Relaxed structures: Pm-3m LaSn3(100) on Cmcm Nb2B3(010)

4 cells of LaSn3(100) on 9 of Nb2B3(010), with [001] along [001]; the film is strained by +3.6% and −2.0% in the plane and −0.5% along its normal. The learned potential PET-MAD placed the film on the substrate, for up to three pairs of terminations. DFT then relaxed up to 6 Å on each side of the interface, with the rest of the substrate held and the rest of the film rigid, and the same atoms of each slab alone.

The interface (108 B, 12 La, 72 Nb and 36 Sn atoms), relaxed in r2SCAN+rVV10:
228
Lattice="9.3698 0 0 0 9.9052 0 0 0 44.8" pbc="T T F"
Nb 0.782 1.65 6.619
Nb 3.905 1.65 6.619
Nb 7.028 1.65 6.619
Nb 0.782 4.951 6.619
Nb 3.905 4.951 6.619
Nb 7.028 4.951 6.619
Nb 0.782 8.253 6.619
Nb 3.905 8.253 6.619
Nb 7.028 8.253 6.619
B 2.344 3.297 7.318
B 5.467 3.297 7.318
B 8.59 3.297 7.318
B 2.344 6.599 7.318
B 5.467 6.599 7.318
B 8.59 6.599 7.318
B 2.344 9.901 7.318
B 5.467 9.901 7.318
B 8.59 9.901 7.318
B 0.781 3.3 8.259
B 3.905 3.3 8.259
B 7.028 3.3 8.259
B 0.781 6.601 8.259
B 3.905 6.601 8.259
B 7.028 6.601 8.259
B 0.781 9.903 8.259
B 3.905 9.903 8.259
B 7.028 9.903 8.259
Nb 2.342 1.649 9.175
Nb 5.465 1.649 9.175
Nb 8.588 1.649 9.175
Nb 2.342 4.951 9.175
Nb 5.465 4.951 9.175
Nb 8.588 4.951 9.175
Nb 2.342 8.253 9.175
Nb 5.465 8.253 9.175
Nb 8.588 8.253 9.175
B 0.78 3.3 10.057
B 3.903 3.3 10.057
B 7.026 3.3 10.057
B 0.78 6.601 10.057
B 3.903 6.601 10.057
B 7.026 6.601 10.057
B 0.78 9.903 10.057
B 3.903 9.903 10.057
B 7.026 9.903 10.057
B 2.342 3.3 10.953
B 5.465 3.3 10.953
B 8.588 3.3 10.953
B 2.342 6.602 10.953
B 5.465 6.602 10.953
B 8.588 6.602 10.953
B 2.342 9.904 10.953
B 5.465 9.904 10.953
B 8.588 9.904 10.953
Nb 0.781 1.651 11.829
Nb 3.904 1.651 11.829
Nb 7.027 1.651 11.829
Nb 0.781 4.953 11.829
Nb 3.904 4.953 11.829
Nb 7.027 4.953 11.829
Nb 0.781 8.254 11.829
Nb 3.904 8.254 11.829
Nb 7.027 8.254 11.829
B 2.342 0 12.739
B 5.466 0 12.739
B 8.589 0 12.739
B 2.342 3.302 12.739
B 5.466 3.302 12.739
B 8.589 3.302 12.739
B 2.342 6.604 12.739
B 5.466 6.604 12.739
B 8.589 6.604 12.739
B 0.781 0 13.703
B 3.904 0 13.703
B 7.027 0 13.703
B 0.781 3.302 13.703
B 3.904 3.302 13.703
B 7.027 3.302 13.703
B 0.781 6.604 13.703
B 3.904 6.604 13.703
B 7.027 6.604 13.703
Nb 2.342 1.651 14.43
Nb 5.466 1.651 14.43
Nb 8.589 1.651 14.43
Nb 2.342 4.953 14.43
Nb 5.466 4.953 14.43
Nb 8.589 4.953 14.43
Nb 2.342 8.254 14.43
Nb 5.466 8.254 14.43
Nb 8.589 8.254 14.43
Nb 0.781 0 16.28
Nb 3.904 0 16.28
Nb 7.027 0 16.28
Nb 0.781 3.302 16.28
Nb 3.904 3.302 16.28
Nb 7.027 3.302 16.28
Nb 0.781 6.604 16.28
Nb 3.904 6.604 16.28
Nb 7.027 6.604 16.28
B 2.342 1.651 17.007
B 5.466 1.651 17.007
B 8.589 1.651 17.007
B 2.342 4.953 17.007
B 5.466 4.953 17.007
B 8.589 4.953 17.007
B 2.342 8.254 17.007
B 5.466 8.254 17.007
B 8.589 8.254 17.007
B 0.781 1.651 17.97
B 3.904 1.651 17.97
B 7.027 1.651 17.97
B 0.781 4.953 17.97
B 3.904 4.953 17.97
B 7.027 4.953 17.97
B 0.781 8.254 17.97
B 3.904 8.254 17.97
B 7.027 8.254 17.97
Nb 2.342 0 18.88
Nb 5.466 0 18.88
Nb 8.589 0 18.88
Nb 2.342 3.302 18.88
Nb 5.466 3.302 18.88
Nb 8.589 3.302 18.88
Nb 2.342 6.604 18.88
Nb 5.466 6.604 18.88
Nb 8.589 6.604 18.88
B 0.781 1.65 19.774
B 3.908 1.645 19.777
B 7.024 1.645 19.777
B 0.781 4.953 19.768
B 3.904 4.953 19.771
B 7.027 4.953 19.771
B 0.781 8.255 19.774
B 3.908 8.26 19.777
B 7.024 8.26 19.777
B 2.347 1.648 20.661
B 5.466 1.643 20.675
B 8.585 1.648 20.661
B 2.342 4.953 20.658
B 5.466 4.953 20.655
B 8.589 4.953 20.658
B 2.347 8.257 20.661
B 5.466 8.262 20.675
B 8.585 8.257 20.661
Nb 0.781 0 21.538
Nb 0.781 3.301 21.546
Nb 3.908 3.294 21.549
Nb 7.024 3.294 21.549
Nb 0.781 6.605 21.546
Nb 3.908 6.612 21.549
Nb 7.024 6.611 21.549
Nb 3.907 0 21.58
Nb 7.025 0 21.58
B 5.466 1.642 22.538
B 2.347 1.654 22.49
B 8.585 1.654 22.49
B 2.341 4.953 22.485
B 5.466 4.952 22.471
B 8.591 4.953 22.485
B 2.347 8.251 22.49
B 5.466 8.263 22.538
B 8.585 8.251 22.49
B 3.905 4.952 23.344
B 7.026 4.952 23.344
B 0.781 1.66 23.351
B 3.902 1.653 23.41
B 7.03 1.653 23.41
B 0.781 4.953 23.396
B 0.781 8.245 23.351
B 3.902 8.252 23.41
B 7.03 8.252 23.41
Nb 2.338 3.314 24.149
Nb 8.593 3.314 24.149
Nb 2.338 6.591 24.149
Nb 8.593 6.591 24.149
Nb 2.3 0 24.161
Nb 8.631 0 24.161
Nb 5.466 3.333 24.179
Nb 5.466 6.572 24.179
Nb 5.466 0 24.321
Sn 0.781 1.854 26.146
Sn 3.726 4.952 26.127
Sn 7.205 4.952 26.127
Sn 0.781 8.05 26.146
Sn 5.466 2.247 26.746
Sn 5.466 7.655 26.747
Sn 3.314 9.903 26.735
Sn 7.618 9.903 26.735
La 0.781 4.951 27.607
La 5.466 4.95 29.055
La 0.781 9.903 29.055
La 5.466 9.902 29.138
Sn 3.025 2.579 29.16
Sn 7.906 2.579 29.161
Sn 3.025 7.321 29.162
Sn 7.906 7.321 29.162
Sn 0.781 2.474 31.414
Sn 5.466 2.474 31.414
Sn 3.123 4.951 31.414
Sn 7.808 4.951 31.414
Sn 0.781 7.427 31.414
Sn 5.466 7.427 31.414
Sn 3.123 9.903 31.414
Sn 7.808 9.903 31.414
Sn 3.123 2.474 33.792
Sn 7.808 2.474 33.792
La 0.781 4.951 33.792
La 5.466 4.951 33.792
Sn 3.123 7.427 33.792
Sn 7.808 7.427 33.792
La 0.781 9.903 33.792
La 5.466 9.903 33.792
Sn 3.122 0.011 36.107
Sn 7.807 0.011 36.107
Sn 0.778 2.479 36.128
Sn 5.463 2.479 36.128
Sn 3.122 4.964 36.107
Sn 7.807 4.964 36.107
Sn 0.778 7.432 36.128
Sn 5.463 7.432 36.128
La 0.775 4.948 38.348
La 5.46 4.948 38.348
La 0.775 9.901 38.348
La 5.46 9.901 38.348
Sn 3.116 2.468 38.363
Sn 7.801 2.468 38.363
Sn 3.116 7.42 38.363
Sn 7.801 7.42 38.363

The strained slab of Pm-3m LaSn3(100) alone (12 La and 36 Sn atoms), relaxed in r2SCAN+rVV10:
48
Lattice="9.3698 0 0 0 9.9052 0 0 0 25.6" pbc="T T F"
Sn 7.811 0.313 6.909
Sn 7.81 4.55 6.891
Sn 3.128 5.295 6.906
Sn 3.124 9.507 6.888
Sn 0.678 2.44 6.962
Sn 5.574 2.44 6.961
Sn 0.881 7.404 6.961
Sn 5.373 7.406 6.962
Sn 7.811 2.451 9.216
Sn 3.127 7.408 9.216
Sn 3.124 2.482 9.316
Sn 7.809 7.435 9.322
La 0.77 4.945 9.498
La 5.481 4.942 9.499
La 0.795 9.893 9.503
La 5.455 9.897 9.502
Sn 0.783 2.468 11.777
Sn 5.468 2.468 11.777
Sn 3.126 4.944 11.777
Sn 7.81 4.944 11.777
Sn 0.783 7.421 11.777
Sn 5.468 7.421 11.777
Sn 3.126 9.897 11.777
Sn 7.81 9.897 11.777
Sn 3.126 2.468 14.154
Sn 7.81 2.468 14.154
La 0.783 4.944 14.154
La 5.468 4.944 14.154
Sn 3.126 7.421 14.154
Sn 7.81 7.421 14.154
La 0.783 9.897 14.154
La 5.468 9.897 14.154
Sn 3.124 0.005 16.47
Sn 7.809 0.005 16.47
Sn 0.78 2.473 16.491
Sn 5.465 2.473 16.491
Sn 3.124 4.957 16.47
Sn 7.809 4.957 16.47
Sn 0.78 7.426 16.491
Sn 5.465 7.426 16.491
Sn 3.118 2.462 18.726
Sn 7.803 2.462 18.726
La 0.777 4.942 18.71
La 5.462 4.942 18.71
Sn 3.118 7.414 18.726
Sn 7.803 7.414 18.726
La 0.777 9.895 18.71
La 5.462 9.895 18.71

The interface (108 B, 12 La, 72 Nb and 36 Sn atoms), relaxed in r2SCAN+rVV10:
228
Lattice="9.3698 0 0 0 9.9052 0 0 0 46.08" pbc="T T F"
Nb 0.782 1.65 6.977
Nb 3.905 1.65 6.977
Nb 7.028 1.65 6.977
Nb 0.782 4.951 6.977
Nb 3.905 4.951 6.977
Nb 7.028 4.951 6.977
Nb 0.782 8.253 6.977
Nb 3.905 8.253 6.977
Nb 7.028 8.253 6.977
B 2.344 3.297 7.675
B 5.467 3.297 7.675
B 8.59 3.297 7.675
B 2.344 6.599 7.675
B 5.467 6.599 7.675
B 8.59 6.599 7.675
B 2.344 9.901 7.675
B 5.467 9.901 7.675
B 8.59 9.901 7.675
B 0.781 3.3 8.616
B 3.905 3.3 8.616
B 7.028 3.3 8.616
B 0.781 6.601 8.616
B 3.905 6.601 8.616
B 7.028 6.601 8.616
B 0.781 9.903 8.616
B 3.905 9.903 8.616
B 7.028 9.903 8.616
Nb 2.342 1.649 9.533
Nb 5.465 1.649 9.533
Nb 8.588 1.649 9.533
Nb 2.342 4.951 9.533
Nb 5.465 4.951 9.533
Nb 8.588 4.951 9.533
Nb 2.342 8.253 9.533
Nb 5.465 8.253 9.533
Nb 8.588 8.253 9.533
B 0.78 3.3 10.415
B 3.903 3.3 10.415
B 7.026 3.3 10.415
B 0.78 6.601 10.415
B 3.903 6.601 10.415
B 7.026 6.601 10.415
B 0.78 9.903 10.415
B 3.903 9.903 10.415
B 7.026 9.903 10.415
B 2.342 3.3 11.311
B 5.465 3.3 11.311
B 8.588 3.3 11.311
B 2.342 6.602 11.311
B 5.465 6.602 11.311
B 8.588 6.602 11.311
B 2.342 9.904 11.311
B 5.465 9.904 11.311
B 8.588 9.904 11.311
Nb 0.781 1.651 12.187
Nb 3.904 1.651 12.187
Nb 7.027 1.651 12.187
Nb 0.781 4.953 12.187
Nb 3.904 4.953 12.187
Nb 7.027 4.953 12.187
Nb 0.781 8.254 12.187
Nb 3.904 8.254 12.187
Nb 7.027 8.254 12.187
B 2.342 0 13.097
B 5.466 0 13.097
B 8.589 0 13.097
B 2.342 3.302 13.097
B 5.466 3.302 13.097
B 8.589 3.302 13.097
B 2.342 6.604 13.097
B 5.466 6.604 13.097
B 8.589 6.604 13.097
B 0.781 0 14.06
B 3.904 0 14.06
B 7.027 0 14.06
B 0.781 3.302 14.06
B 3.904 3.302 14.06
B 7.027 3.302 14.06
B 0.781 6.604 14.06
B 3.904 6.604 14.06
B 7.027 6.604 14.06
Nb 2.342 1.651 14.787
Nb 5.466 1.651 14.787
Nb 8.589 1.651 14.787
Nb 2.342 4.953 14.787
Nb 5.466 4.953 14.787
Nb 8.589 4.953 14.787
Nb 2.342 8.254 14.787
Nb 5.466 8.254 14.787
Nb 8.589 8.254 14.787
Nb 0.781 0 16.637
Nb 3.904 0 16.637
Nb 7.027 0 16.637
Nb 0.781 3.302 16.637
Nb 3.904 3.302 16.637
Nb 7.027 3.302 16.637
Nb 0.781 6.604 16.637
Nb 3.904 6.604 16.637
Nb 7.027 6.604 16.637
B 2.342 1.651 17.364
B 5.466 1.651 17.364
B 8.589 1.651 17.364
B 2.342 4.953 17.364
B 5.466 4.953 17.364
B 8.589 4.953 17.364
B 2.342 8.254 17.364
B 5.466 8.254 17.364
B 8.589 8.254 17.364
B 0.781 1.651 18.328
B 3.904 1.651 18.328
B 7.027 1.651 18.328
B 0.781 4.953 18.328
B 3.904 4.953 18.328
B 7.027 4.953 18.328
B 0.781 8.254 18.328
B 3.904 8.254 18.328
B 7.027 8.254 18.328
Nb 2.342 0 19.238
Nb 5.466 0 19.238
Nb 8.589 0 19.238
Nb 2.342 3.302 19.238
Nb 5.466 3.302 19.238
Nb 8.589 3.302 19.238
Nb 2.342 6.604 19.238
Nb 5.466 6.604 19.238
Nb 8.589 6.604 19.238
B 0.781 1.64 20.137
B 3.904 1.643 20.136
B 7.028 1.643 20.136
B 0.781 4.952 20.136
B 3.903 4.953 20.13
B 7.029 4.953 20.13
B 0.781 8.265 20.137
B 3.904 8.262 20.136
B 7.028 8.262 20.136
B 2.34 1.644 21.028
B 5.466 1.646 21.023
B 8.592 1.644 21.028
B 2.341 4.953 21.013
B 5.466 4.952 21.007
B 8.59 4.953 21.013
B 2.34 8.261 21.028
B 5.466 8.259 21.024
B 8.591 8.261 21.028
Nb 0.781 0 21.934
Nb 3.9 0 21.923
Nb 7.031 0 21.923
Nb 0.781 3.282 21.909
Nb 3.896 3.289 21.904
Nb 7.036 3.288 21.904
Nb 0.781 6.623 21.909
Nb 3.896 6.617 21.905
Nb 7.035 6.618 21.905
B 2.337 4.954 22.837
B 5.466 4.952 22.82
B 8.595 4.954 22.837
B 2.338 1.637 22.884
B 5.466 1.628 22.881
B 8.593 1.636 22.884
B 2.338 8.268 22.883
B 5.466 8.278 22.884
B 8.593 8.268 22.884
B 0.781 4.954 23.744
B 3.915 4.953 23.698
B 7.017 4.953 23.699
B 0.781 1.637 23.849
B 3.911 1.656 23.761
B 7.02 1.656 23.762
B 3.912 8.249 23.762
B 7.019 8.249 23.763
B 0.781 8.269 23.846
Nb 2.364 3.321 24.481
Nb 8.568 3.32 24.481
Nb 5.466 3.352 24.472
Nb 2.367 6.586 24.482
Nb 5.466 6.551 24.474
Nb 8.565 6.586 24.482
Nb 2.361 0 24.564
Nb 5.463 0.003 24.582
Nb 8.571 0 24.567
Sn 3.597 4.949 26.507
Sn 7.344 4.949 26.509
La 0.787 2.364 27.22
La 0.788 7.521 27.22
Sn 3.183 9.891 27.269
Sn 7.77 9.891 27.278
La 5.477 2.317 27.417
La 5.476 7.569 27.437
Sn 0.792 4.947 29.477
Sn 5.473 4.935 29.495
Sn 3.078 2.522 29.579
Sn 7.872 2.53 29.582
Sn 3.079 7.299 29.584
Sn 7.871 7.291 29.585
Sn 0.788 9.904 29.591
Sn 5.477 0.003 29.673
Sn 3.134 0.007 31.937
Sn 7.818 0.007 31.937
La 0.791 2.483 31.937
La 5.476 2.483 31.937
Sn 3.134 4.96 31.937
Sn 7.818 4.96 31.937
La 0.791 7.436 31.937
La 5.476 7.436 31.937
Sn 0.791 0.007 34.315
Sn 5.476 0.007 34.315
Sn 3.134 2.483 34.315
Sn 7.818 2.483 34.315
Sn 0.791 4.96 34.315
Sn 5.476 4.96 34.315
Sn 3.134 7.436 34.315
Sn 7.818 7.436 34.315
La 0.79 2.528 36.564
La 5.475 2.528 36.564
La 0.79 7.481 36.564
La 5.475 7.481 36.564
Sn 3.13 -0.001 36.952
Sn 7.815 -0.001 36.952
Sn 3.13 4.952 36.952
Sn 7.815 4.952 36.952
Sn 0.781 0.031 39.131
Sn 5.466 0.031 39.131
Sn 3.134 2.145 39.135
Sn 7.819 2.145 39.135
Sn 0.781 4.983 39.131
Sn 5.466 4.983 39.131
Sn 3.134 7.098 39.135
Sn 7.819 7.098 39.135

The strained slab of Pm-3m LaSn3(100) alone (12 La and 36 Sn atoms), relaxed in r2SCAN+rVV10:
48
Lattice="9.3698 0 0 0 9.9052 0 0 0 25.6" pbc="T T F"
Sn 3.135 0.002 6.818
Sn 7.821 0.002 6.817
Sn 3.135 4.955 6.821
Sn 7.82 4.955 6.821
La 0.793 2.482 6.946
La 5.478 2.483 6.945
La 0.793 7.437 6.946
La 5.478 7.437 6.946
Sn 0.793 0.005 9.125
Sn 5.475 0.006 9.125
Sn 3.135 2.479 9.15
Sn 7.82 2.474 9.15
Sn 0.79 4.958 9.124
Sn 5.479 4.958 9.124
Sn 3.135 7.427 9.15
Sn 7.821 7.433 9.15
Sn 3.136 0.002 11.491
Sn 7.821 0.002 11.491
La 0.793 2.478 11.491
La 5.478 2.478 11.491
Sn 3.136 4.954 11.491
Sn 7.821 4.954 11.491
La 0.793 7.431 11.491
La 5.478 7.431 11.491
Sn 0.793 0.002 13.868
Sn 5.478 0.002 13.868
Sn 3.136 2.478 13.868
Sn 7.821 2.478 13.868
Sn 0.793 4.954 13.868
Sn 5.478 4.954 13.868
Sn 3.136 7.431 13.868
Sn 7.821 7.431 13.868
La 0.792 2.522 16.117
La 5.477 2.522 16.117
La 0.792 7.475 16.117
La 5.477 7.475 16.117
Sn 3.132 4.946 16.506
Sn 7.817 4.946 16.506
Sn 3.132 9.899 16.506
Sn 7.817 9.899 16.506
Sn 0.784 0.025 18.684
Sn 5.468 0.025 18.684
Sn 3.137 2.14 18.688
Sn 7.821 2.14 18.688
Sn 0.784 4.978 18.684
Sn 5.468 4.978 18.684
Sn 3.137 7.092 18.688
Sn 7.821 7.092 18.688
